Relaxed point defects in In3AlP4 (P-43m)

Each is one defect in a periodic cell, named by the atoms that it adds and removes. Nearby atoms may have rearranged, and its site needn't be the most stable one. Unless it was free, the lattice is the bulk crystal's, which may come from another functional.

Cu in place of one Al atom (Al5CuIn18P24, charge -1, atomic moments summing to 0.6 μB), loosely relaxed in r2SCAN:
48
Lattice="-5.7932 -5.7932 5.7932 -5.7932 5.7932 5.7932 -5.7932 0 -11.5864" pbc="T T T"
P -7.15 -1.275 -10.223
P -10.222 -1.401 -7.156
P -7.202 1.398 -7.173
In -8.726 -2.957 -5.771
Al -11.586 0.012 -5.79
Al -5.815 0.013 -5.8
In -8.71 2.962 -5.825
Cu -11.582 5.782 -5.795
P -10.234 -4.503 -4.425
P -12.949 -1.403 -4.427
P -7.196 -1.39 -4.422
P -10.21 1.424 -4.419
P -4.427 1.399 -4.423
In -11.561 -2.949 -2.926
In -5.791 -2.874 -2.892
In -14.463 -0.04 -2.904
In -8.703 0.019 -2.916
In -2.897 0.041 -2.904
In -11.608 2.963 -2.921
P -10.211 -1.377 -1.399
P -4.412 -1.359 -1.384
P -16.017 -1.284 -1.356
P -12.96 1.399 -1.404
P -7.178 1.39 -1.388
P -10.201 4.43 -1.372
In -8.691 -2.873 0.001
Al -11.584 0.019 -0.006
Al -5.794 0.013 0.012
In -8.684 2.911 0.002
P -12.963 -1.359 1.387
P -7.168 -1.383 1.406
P -10.195 1.393 1.392
P -4.418 1.396 1.402
P -7.17 4.432 1.379
In -5.816 -2.952 2.933
In -11.582 -2.873 2.897
In -14.477 0.039 2.907
In -8.672 0.021 2.92
In -2.913 -0.031 2.907
In -5.754 2.962 2.919
P -7.152 -4.502 4.439
P -10.184 -1.381 4.427
P -12.952 1.401 4.427
P -7.16 1.426 4.419
In -8.655 -2.952 5.768
Al -11.561 0.02 5.805
In -8.657 2.965 5.821
P -10.169 1.403 7.181

Cu in place of one Al atom (Al5CuIn18P24, charge +1, atomic moments summing to 1.8 μB), loosely relaxed in r2SCAN:
48
Lattice="-5.7932 -5.7932 5.7932 -5.7932 5.7932 5.7932 -5.7932 0 -11.5864" pbc="T T T"
P -7.181 1.391 -7.179
In -8.698 -2.911 -5.795
Al -5.8 0.007 -5.786
In -8.708 2.915 -5.796
P -10.25 -4.466 -4.46
P -7.185 -1.386 -4.411
P -10.201 1.39 -4.411
P -4.406 1.388 -4.405
In -11.588 -2.912 -2.916
In -5.791 -2.892 -2.898
In -8.682 0.005 -2.891
In -2.895 -0.004 -2.888
In -11.576 2.919 -2.915
P -10.202 -1.389 -1.394
P -4.418 -1.373 -1.372
P -12.975 1.393 -1.399
P -7.171 1.39 -1.379
P -10.21 4.426 -1.381
In -8.69 -2.896 -0.004
Al -11.586 0.006 -0.017
Al -5.799 0.007 0.016
Cu -0.005 0.001 0.002
In -8.691 2.899 -0.003
P -1.343 -1.329 1.335
P -12.965 -1.376 1.37
P -7.18 -1.391 1.393
P -10.208 1.389 1.376
P -4.409 1.394 1.398
P -7.172 4.425 1.38
In -11.588 -2.893 2.895
In -5.792 -2.91 2.911
In -14.486 -0.005 2.884
In -8.698 0.004 2.888
In -2.888 -0.003 2.89
In -5.803 2.92 2.912
P -10.196 -1.386 4.408
P -4.412 -1.389 4.413
P -12.973 1.387 4.4
P -7.179 1.389 4.409
P -7.131 -4.465 4.456
In -8.681 -2.913 5.791
Al -11.58 0.005 5.784
Al -5.794 0.007 5.794
In -8.673 2.915 5.79
P -7.177 -1.388 7.173
P -10.202 1.39 7.178
In -8.7 -0.004 8.693
P -10.255 -1.32 10.256

Cu in place of one Al atom (Al5CuIn18P24, charge +3, atomic moments summing to 0.6 μB), relaxed in r2SCAN:
48
Lattice="-5.7932 -5.7932 5.7932 -5.7932 5.7932 5.7932 -5.7932 0 -11.5864" pbc="T T T"
P -7.197 1.398 -7.174
In -8.689 -2.927 -5.808
Al -11.586 0.011 -5.79
Al -5.819 0.013 -5.785
In -8.695 2.931 -5.779
P -10.259 -4.502 -4.468
P -12.951 -1.404 -4.424
P -7.2 -1.385 -4.414
P -10.208 1.415 -4.418
P -4.421 1.399 -4.417
In -11.591 -2.936 -2.913
In -5.787 -2.885 -2.903
In -14.454 -0.005 -2.922
In -8.677 0.015 -2.886
In -2.927 -0.007 -2.915
In -11.555 2.94 -2.91
P -10.2 -1.389 -1.404
P -4.424 -1.355 -1.366
P -12.968 1.399 -1.413
P -7.165 1.397 -1.373
P -10.212 4.451 -1.375
P -16.032 -1.271 -1.33
In -8.691 -2.889 -0.002
Al -11.574 0.019 -0.028
Al -5.802 0.016 0.032
In -8.684 2.906 -0.002
P -1.351 -1.267 1.345
P -12.953 -1.352 1.367
P -7.177 -1.393 1.407
P -10.203 1.398 1.374
P -4.413 1.4 1.414
P -7.159 4.453 1.381
In -11.583 -2.884 2.902
In -5.786 -2.934 2.911
In -14.448 -0.008 2.913
In -8.696 0.014 2.886
In -2.919 0.004 2.921
In -5.811 2.937 2.905
P -10.18 -1.379 4.416
P -4.431 -1.405 4.428
P -12.956 1.402 4.414
P -7.167 1.417 4.421
P -7.128 -4.502 4.478
In -8.688 -2.928 5.802
Al -11.557 0.018 5.784
In -8.671 2.937 5.778
Cu -5.792 5.769 5.793
P -10.181 1.399 7.184
